Relaxed structures from a DFT study of cyclo[CCHCHCHCHCH] adsorbed on W(110)

They can include metastable forms and reference structures, such as a clean host or a free molecule. Learned potentials proposed many of the starting structures, and made any amorphous part.

A slab (C6H5W64), relaxed in rev-vdW-DF2 with the first 32 atoms held:
75
Lattice="10.9878 0 0 -3.6626 10.3594 0 0 0 22.5" pbc="T T F"
W 0 0 6
W 2.747 0 6
W 5.494 0 6
W 8.241 0 6
W -0.916 2.59 6
W 1.831 2.59 6
W 4.578 2.59 6
W 7.325 2.59 6
W -1.831 5.18 6
W 0.916 5.18 6
W 3.663 5.18 6
W 6.41 5.18 6
W -2.747 7.769 6
W 0 7.769 6
W 2.747 7.769 6
W 5.494 7.769 6
W 0.916 1.295 8.243
W 3.663 1.295 8.243
W 6.41 1.295 8.243
W 9.156 1.295 8.243
W 0 3.885 8.243
W 2.747 3.885 8.243
W 5.494 3.885 8.243
W 8.241 3.885 8.243
W -0.916 6.475 8.243
W 1.831 6.475 8.243
W 4.578 6.475 8.243
W 7.325 6.475 8.243
W -1.831 9.064 8.243
W 0.916 9.064 8.243
W 3.663 9.064 8.243
W 6.41 9.064 8.243
W 2.739 0 10.489
W 5.478 0.011 10.498
W 8.238 -0.001 10.485
W -0.906 2.584 10.499
W 1.827 2.593 10.489
W 4.575 2.598 10.489
W 7.328 2.588 10.479
W -1.826 5.176 10.489
W 0.924 5.173 10.499
W 3.676 5.191 10.466
W 6.415 5.176 10.492
W -2.741 7.765 10.492
W 0.002 7.767 10.479
W 2.747 7.773 10.485
W 5.495 7.769 10.496
W 7.319 10.343 10.466
W 6.429 1.299 12.648
W 9.151 1.29 12.641
W 5.516 3.887 12.643
W 1.835 6.482 12.641
W 4.582 6.48 12.639
W -1.826 9.043 12.642
W 0.919 9.045 12.648
W 6.406 9.06 12.639
W 0.929 1.271 12.694
W 2.774 3.881 12.694
W 8.246 3.88 12.665
W -0.909 6.471 12.665
W 7.332 6.47 12.664
W 3.666 9.062 12.66
W 3.7 1.269 12.798
W -0.065 3.93 12.764
C 1.051 3.142 14.388
C 0.871 1.748 14.856
C 2.303 3.781 14.855
C 2.03 0.933 15.008
C 3.359 1.517 15.012
C 3.46 2.965 15.009
H -0.078 1.433 15.295
H 2.281 4.782 15.292
H 4.387 3.407 15.392
H -1.736 10.271 15.391
H 4.162 0.952 15.493

A slab (C6H5W64), relaxed in rev-vdW-DF2 with the first 32 atoms held:
75
Lattice="10.9878 0 0 -3.6626 10.3594 0 0 0 22.5" pbc="T T F"
W 0 0 6
W 2.747 0 6
W 5.494 0 6
W 8.241 0 6
W -0.916 2.59 6
W 1.831 2.59 6
W 4.578 2.59 6
W 7.325 2.59 6
W -1.831 5.18 6
W 0.916 5.18 6
W 3.663 5.18 6
W 6.41 5.18 6
W -2.747 7.769 6
W 0 7.769 6
W 2.747 7.769 6
W 5.494 7.769 6
W 0.916 1.295 8.243
W 3.663 1.295 8.243
W 6.41 1.295 8.243
W 9.156 1.295 8.243
W 0 3.885 8.243
W 2.747 3.885 8.243
W 5.494 3.885 8.243
W 8.241 3.885 8.243
W -0.916 6.475 8.243
W 1.831 6.475 8.243
W 4.578 6.475 8.243
W 7.325 6.475 8.243
W -1.831 9.064 8.243
W 0.916 9.064 8.243
W 3.663 9.064 8.243
W 6.41 9.064 8.243
W 2.75 0.002 10.494
W 5.488 0.019 10.485
W 1.824 2.595 10.503
W 4.567 2.599 10.494
W 7.32 2.589 10.493
W 10.066 2.554 10.455
W 0.897 5.181 10.5
W 3.639 5.194 10.506
W 6.406 5.181 10.48
W 9.159 5.156 10.478
W -2.729 7.761 10.495
W 0.025 7.773 10.501
W 2.748 7.783 10.473
W 5.505 7.765 10.479
W -3.652 10.35 10.492
W 4.579 10.354 10.491
W 9.165 1.286 12.647
W 8.224 3.868 12.63
W 4.608 6.505 12.647
W 7.318 6.462 12.646
W 3.701 9.083 12.616
W 0.92 1.284 12.665
W 3.66 1.305 12.67
W 6.405 1.306 12.659
W -0.037 3.827 12.692
W 2.793 3.897 12.686
W 5.487 3.901 12.66
W -0.948 6.499 12.725
W -1.842 9.066 12.677
W 0.933 9.111 12.668
W 6.432 9.055 12.661
W 1.884 6.525 12.791
C 0.209 5.158 14.323
C 1.626 5.348 14.714
C 1.064 7.731 14.708
C -0.772 6.092 14.904
C -0.388 7.457 14.92
C 2.036 6.682 15.032
H 1.395 8.748 15.005
H 2.22 4.48 15.064
H -1.694 5.736 15.365
H -0.991 8.21 15.439
H 2.988 6.915 15.51

A slab (C6H5W64), relaxed in rev-vdW-DF2 with the first 32 atoms held:
75
Lattice="10.9878 0 0 -3.6626 10.3594 0 0 0 22.5" pbc="T T F"
W 0 0 6
W 2.747 0 6
W 5.494 0 6
W 8.241 0 6
W -0.916 2.59 6
W 1.831 2.59 6
W 4.578 2.59 6
W 7.325 2.59 6
W -1.831 5.18 6
W 0.916 5.18 6
W 3.663 5.18 6
W 6.41 5.18 6
W -2.747 7.769 6
W 0 7.769 6
W 2.747 7.769 6
W 5.494 7.769 6
W 0.916 1.295 8.243
W 3.663 1.295 8.243
W 6.41 1.295 8.243
W 9.156 1.295 8.243
W 0 3.885 8.243
W 2.747 3.885 8.243
W 5.494 3.885 8.243
W 8.241 3.885 8.243
W -0.916 6.475 8.243
W 1.831 6.475 8.243
W 4.578 6.475 8.243
W 7.325 6.475 8.243
W -1.831 9.064 8.243
W 0.916 9.064 8.243
W 3.663 9.064 8.243
W 6.41 9.064 8.243
W 5.503 0.027 10.462
W 8.231 0.013 10.507
W 1.839 2.581 10.491
W 4.595 2.596 10.478
W 7.334 2.602 10.48
W 10.071 2.587 10.49
W 0.915 5.178 10.48
W 3.658 5.186 10.479
W 6.401 5.181 10.497
W 9.155 5.181 10.497
W -0.03 7.76 10.47
W 2.746 7.776 10.481
W 5.49 7.778 10.49
W 8.218 7.767 10.481
W -3.653 10.347 10.508
W -0.916 10.34 10.497
W 2.729 3.915 12.642
W 5.483 3.897 12.633
W 1.826 6.448 12.64
W -0.931 6.474 12.632
W 0.964 9.044 12.626
W 0.872 1.332 12.659
W 3.623 1.339 12.719
W 9.142 1.296 12.662
W -0.012 3.881 12.662
W 8.23 3.881 12.654
W 4.566 6.492 12.657
W 7.323 6.501 12.659
W 3.677 9.025 12.677
W 6.42 9.074 12.675
W 6.372 1.301 12.774
W -1.788 9.098 12.803
C -0.348 9.799 14.341
C 2.157 9.611 14.694
C 3.419 0.849 14.848
C 0.839 8.974 14.753
C 5.946 0.7 14.937
C 4.717 1.436 15.044
H 3.008 8.995 15.051
H 0.692 8.024 15.272
H 2.565 1.31 15.35
H 6.8 1.05 15.525
H 4.758 2.44 15.478

A slab (C6H5W64), relaxed in rev-vdW-DF2 with the first 32 atoms held:
75
Lattice="10.9878 0 0 -3.6626 10.3594 0 0 0 22.5" pbc="T T F"
W 0 0 6
W 2.747 0 6
W 5.494 0 6
W 8.241 0 6
W -0.916 2.59 6
W 1.831 2.59 6
W 4.578 2.59 6
W 7.325 2.59 6
W -1.831 5.18 6
W 0.916 5.18 6
W 3.663 5.18 6
W 6.41 5.18 6
W -2.747 7.769 6
W 0 7.769 6
W 2.747 7.769 6
W 5.494 7.769 6
W 0.916 1.295 8.243
W 3.663 1.295 8.243
W 6.41 1.295 8.243
W 9.156 1.295 8.243
W 0 3.885 8.243
W 2.747 3.885 8.243
W 5.494 3.885 8.243
W 8.241 3.885 8.243
W -0.916 6.475 8.243
W 1.831 6.475 8.243
W 4.578 6.475 8.243
W 7.325 6.475 8.243
W -1.831 9.064 8.243
W 0.916 9.064 8.243
W 3.663 9.064 8.243
W 6.41 9.064 8.243
W 8.229 0.011 10.49
W 1.811 2.566 10.451
W 4.558 2.588 10.512
W 7.301 2.604 10.513
W 10.062 2.595 10.472
W -1.82 5.18 10.483
W 0.935 5.171 10.496
W 3.685 5.161 10.517
W 6.416 5.186 10.485
W -2.745 7.771 10.496
W 0.01 7.764 10.494
W 2.751 7.768 10.484
W 5.489 7.779 10.491
W -0.923 10.34 10.455
W 1.827 10.354 10.486
W 7.315 10.356 10.49
W 0.895 1.305 12.616
W 9.162 1.322 12.644
W 8.31 3.922 12.648
W 4.596 6.537 12.642
W 7.358 6.511 12.626
W 0.932 9.044 12.646
W -1.819 9.083 12.64
W 3.65 1.28 12.674
W 6.414 1.306 12.72
W -0.001 3.891 12.657
W 2.718 3.88 12.749
W -0.899 6.487 12.665
W 1.837 6.499 12.669
W 3.657 9.083 12.657
W 6.413 9.079 12.661
W 5.604 3.977 12.844
C 3.821 3.984 14.435
C 3.514 2.534 14.644
C 4.708 1.672 14.733
C 5.992 2.408 14.705
H 6.901 1.81 14.943
C 4.984 4.637 14.965
C 6.14 3.81 15.086
H 2.698 2.285 15.33
H 4.98 5.681 15.3
H 4.644 0.801 15.395
H 7.072 4.156 15.539

A slab (C6H5W64), relaxed in rev-vdW-DF2 with the first 32 atoms held:
75
Lattice="10.9878 0 0 -3.6626 10.3594 0 0 0 22.5" pbc="T T F"
W 0 0 6
W 2.747 0 6
W 5.494 0 6
W 8.241 0 6
W -0.916 2.59 6
W 1.831 2.59 6
W 4.578 2.59 6
W 7.325 2.59 6
W -1.831 5.18 6
W 0.916 5.18 6
W 3.663 5.18 6
W 6.41 5.18 6
W -2.747 7.769 6
W 0 7.769 6
W 2.747 7.769 6
W 5.494 7.769 6
W 0.916 1.295 8.243
W 3.663 1.295 8.243
W 6.41 1.295 8.243
W 9.156 1.295 8.243
W 0 3.885 8.243
W 2.747 3.885 8.243
W 5.494 3.885 8.243
W 8.241 3.885 8.243
W -0.916 6.475 8.243
W 1.831 6.475 8.243
W 4.578 6.475 8.243
W 7.325 6.475 8.243
W -1.831 9.064 8.243
W 0.916 9.064 8.243
W 3.663 9.064 8.243
W 6.41 9.064 8.243
W 0.009 0.019 10.472
W -0.912 2.601 10.476
W 1.84 2.592 10.492
W 4.584 2.583 10.481
W 7.327 2.587 10.496
W 0.912 5.173 10.492
W 3.67 5.168 10.487
W 6.408 5.179 10.489
W 9.153 5.183 10.488
W -0.005 7.772 10.482
W 2.746 7.752 10.47
W 5.478 7.783 10.525
W 8.227 7.776 10.491
W 1.853 10.35 10.5
W -0.911 10.357 10.475
W 4.595 10.356 10.517
W 0.945 1.305 12.624
W 3.685 1.295 12.646
W -0.008 3.863 12.649
W 1.801 6.43 12.62
W 0.87 9.052 12.636
W 6.431 1.347 12.691
W 9.131 1.264 12.713
W 2.762 3.886 12.659
W 5.511 3.883 12.659
W 8.25 3.899 12.652
W -0.919 6.477 12.657
W 4.6 6.451 12.682
W 7.361 6.454 12.666
W -1.831 9.073 12.656
W 3.55 8.947 12.789
W 6.52 9.079 12.771
C 7.79 0.297 14.204
C 5.571 10.312 14.589
C 4.603 8.029 14.659
C 5.817 8.88 14.837
H 4.759 6.953 14.92
C 3.068 9.921 14.884
C 3.312 8.546 15.084
H 5.787 0.011 15.211
H 9.777 0.625 15.272
H 2.553 7.887 15.513
H 6.515 8.62 15.64
